Relaxed structures: P63/mmc BN(0001) on R-3m AgScO2(0001)

7 cells of BN(0001) on 4 of AgScO2(0001), with [1-540] along [1-210]; the film is strained by −3.4% and −3.4% in the plane and −1.8% along its normal. The learned potential PET-MAD placed the film on the substrate, for up to three pairs of terminations. DFT then relaxed up to 6 Å on each side of the interface, with the rest of the substrate held and the rest of the film rigid, and the same atoms of each slab alone.

The interface (12 Ag, 42 B, 42 N, 24 O and 12 Sc atoms), relaxed in r2SCAN+rVV10:
132
Lattice="-6.3988 0 0 3.1994 -5.5415 0 0 0 50.4" pbc="T T F"
Ag -3.1 -3.63 7.214
Ag -4.7 -0.859 7.214
O -3.185 -5.528 8.607
O -4.785 -2.757 8.607
O -1.613 -2.772 8.687
O -3.213 -0.001 8.687
Sc 1.581 -4.622 9.62
Sc -0.019 -1.852 9.62
Sc -1.582 -4.601 9.744
Sc -3.182 -1.83 9.744
O -3.227 -3.706 10.709
O 0.024 -3.676 10.699
O -4.827 -0.935 10.709
O -1.576 -0.906 10.699
Ag -3.199 -3.694 12.761
Ag 0 -3.694 12.761
Ag -4.799 -0.924 12.761
Ag -1.6 -0.924 12.761
O -3.199 -3.694 14.828
O 0 -3.694 14.828
O -4.799 -0.924 14.828
O -1.6 -0.924 14.828
Sc -1.6 -2.771 15.856
Sc 1.6 -2.771 15.856
Sc -3.199 0 15.856
Sc 0 0 15.856
O -1.6 -4.618 16.885
O 1.6 -4.618 16.885
O -3.199 -1.847 16.885
O 0 -1.847 16.885
Ag -1.6 -4.618 18.952
Ag 1.6 -4.618 18.952
Ag -3.199 -1.847 18.952
Ag 0 -1.847 18.952
O -1.645 -4.638 21.028
O 1.625 -4.597 21.009
O -3.246 -1.858 21.028
O 0.026 -1.818 21.011
Sc -0.028 -3.699 21.943
Sc -1.629 -0.93 21.953
Sc -3.195 -3.679 22.113
Sc -4.79 -0.908 22.131
O 0.023 -5.516 23.045
O -1.592 -2.757 23.021
O 1.558 -2.777 23.124
O -0.045 -0.019 23.151
Ag 1.47 -4.67 24.548
Ag -0.178 -1.952 24.546
N 1.505 -4.116 26.906
B 0.124 -3.855 26.904
N -0.328 -2.522 26.886
N -0.781 -4.904 27.041
B -2.151 -4.639 27.044
N -2.61 -3.321 27.01
B -3.975 -3.052 26.973
B -1.705 -2.261 27.016
B 0.595 -1.465 27.004
B 1.962 -5.438 27.058
N -4.436 -1.74 27.056
B -3.524 -0.682 27.096
N -6.265 -0.151 27.131
N -2.154 -0.947 27.164
N 1.937 -5.434 30.318
B -0.805 -4.907 30.311
N -2.176 -4.643 30.324
B 1.481 -4.115 30.303
N 0.11 -3.851 30.287
B -2.633 -3.324 30.313
N -4.004 -3.06 30.302
B -0.348 -2.531 30.303
N -1.719 -2.268 30.313
B -4.461 -1.74 30.308
N 0.567 -1.476 30.306
B -2.176 -0.949 30.316
N -3.547 -0.684 30.322
B -6.289 -0.157 30.316
B 1.926 -5.438 33.535
N -0.816 -4.911 33.535
B -2.187 -4.647 33.535
N 1.47 -4.119 33.535
B 0.098 -3.855 33.535
N -2.644 -3.328 33.535
B -4.015 -3.063 33.535
N -0.359 -2.536 33.535
B -1.73 -2.272 33.535
N -4.472 -1.744 33.535
B 0.555 -1.48 33.535
N -2.187 -0.953 33.535
B -3.558 -0.688 33.535
N -6.3 -0.161 33.535
N 1.925 -5.439 36.71
B -0.817 -4.911 36.71
N -2.188 -4.648 36.71
B 1.468 -4.12 36.71
N 0.097 -3.856 36.71
B -2.645 -3.328 36.71
N -4.017 -3.064 36.71
B -0.36 -2.536 36.71
N -1.731 -2.273 36.71
B -4.474 -1.745 36.71
N 0.554 -1.481 36.71
B -2.188 -0.953 36.71
N -3.56 -0.689 36.71
B -6.302 -0.161 36.71
B 1.93 -5.44 39.961
N -0.812 -4.913 39.961
B -2.183 -4.649 39.961
N 1.473 -4.121 39.961
B 0.102 -3.857 39.961
N -2.641 -3.329 39.961
B -4.012 -3.065 39.961
N -0.355 -2.538 39.961
B -1.726 -2.274 39.961
N -4.469 -1.746 39.961
B 0.559 -1.482 39.961
N -2.184 -0.954 39.961
B -3.554 -0.69 39.961
N -6.297 -0.163 39.961
N 1.929 -5.44 43.232
B -0.813 -4.912 43.235
N -2.185 -4.648 43.232
B 1.472 -4.12 43.235
N 0.101 -3.856 43.232
B -2.641 -3.328 43.235
N -4.013 -3.065 43.232
B -0.356 -2.537 43.235
N -1.728 -2.273 43.232
B -4.47 -1.745 43.235
N 0.558 -1.482 43.232
B -2.184 -0.954 43.235
N -3.556 -0.69 43.232
B -6.298 -0.162 43.235

The strained slab of P63/mmc BN(0001) alone (42 B and 42 N atoms), relaxed in r2SCAN+rVV10:
84
Lattice="-6.3988 0 0 3.1994 -5.5415 0 0 0 30.24" pbc="T T F"
B 1.949 -5.379 7.003
N -0.793 -4.851 7.001
B -2.164 -4.587 7.004
N 1.492 -4.06 7
B 0.121 -3.796 7.004
N -2.621 -3.268 7
B -3.993 -3.004 7.003
N -0.336 -2.476 7
B -1.707 -2.212 7.004
N -4.45 -1.685 7
B 0.578 -1.421 7.003
N -2.164 -0.893 7
B -3.536 -0.629 7.004
N -6.278 -0.101 7
N 1.94 -5.405 10.278
B -0.802 -4.877 10.279
N -2.173 -4.613 10.278
B 1.483 -4.085 10.278
N 0.112 -3.821 10.278
B -2.63 -3.294 10.279
N -4.002 -3.03 10.278
B -0.345 -2.502 10.278
N -1.716 -2.238 10.279
B -4.459 -1.71 10.279
N 0.569 -1.447 10.278
B -2.173 -0.919 10.279
N -3.545 -0.655 10.279
B -6.287 -0.127 10.278
B 1.954 -5.368 13.534
N -0.788 -4.841 13.534
B -2.159 -4.577 13.534
N 1.498 -4.049 13.534
B 0.126 -3.785 13.534
N -2.616 -3.258 13.534
B -3.987 -2.994 13.534
N -0.331 -2.466 13.534
B -1.702 -2.202 13.534
N -4.444 -1.674 13.534
B 0.583 -1.41 13.534
N -2.159 -0.883 13.534
B -3.53 -0.619 13.534
N -6.272 -0.091 13.534
N 1.953 -5.369 16.709
B -0.789 -4.841 16.71
N -2.161 -4.578 16.709
B 1.496 -4.05 16.71
N 0.125 -3.786 16.709
B -2.618 -3.258 16.71
N -3.989 -2.994 16.709
B -0.332 -2.466 16.71
N -1.704 -2.203 16.709
B -4.446 -1.675 16.71
N 0.582 -1.411 16.709
B -2.161 -0.883 16.71
N -3.532 -0.62 16.709
B -6.274 -0.092 16.71
B 1.958 -5.37 19.961
N -0.785 -4.843 19.961
B -2.155 -4.579 19.961
N 1.501 -4.051 19.961
B 0.13 -3.787 19.961
N -2.613 -3.26 19.961
B -3.984 -2.995 19.961
N -0.328 -2.468 19.961
B -1.698 -2.204 19.961
N -4.441 -1.676 19.961
B 0.587 -1.412 19.961
N -2.156 -0.885 19.961
B -3.527 -0.621 19.961
N -6.269 -0.093 19.961
N 1.957 -5.37 23.231
B -0.785 -4.842 23.234
N -2.157 -4.578 23.231
B 1.5 -4.05 23.234
N 0.129 -3.787 23.231
B -2.613 -3.259 23.234
N -3.985 -2.995 23.231
B -0.328 -2.467 23.234
N -1.7 -2.203 23.231
B -4.442 -1.675 23.234
N 0.586 -1.412 23.231
B -2.156 -0.884 23.234
N -3.528 -0.62 23.231
B -6.27 -0.092 23.234
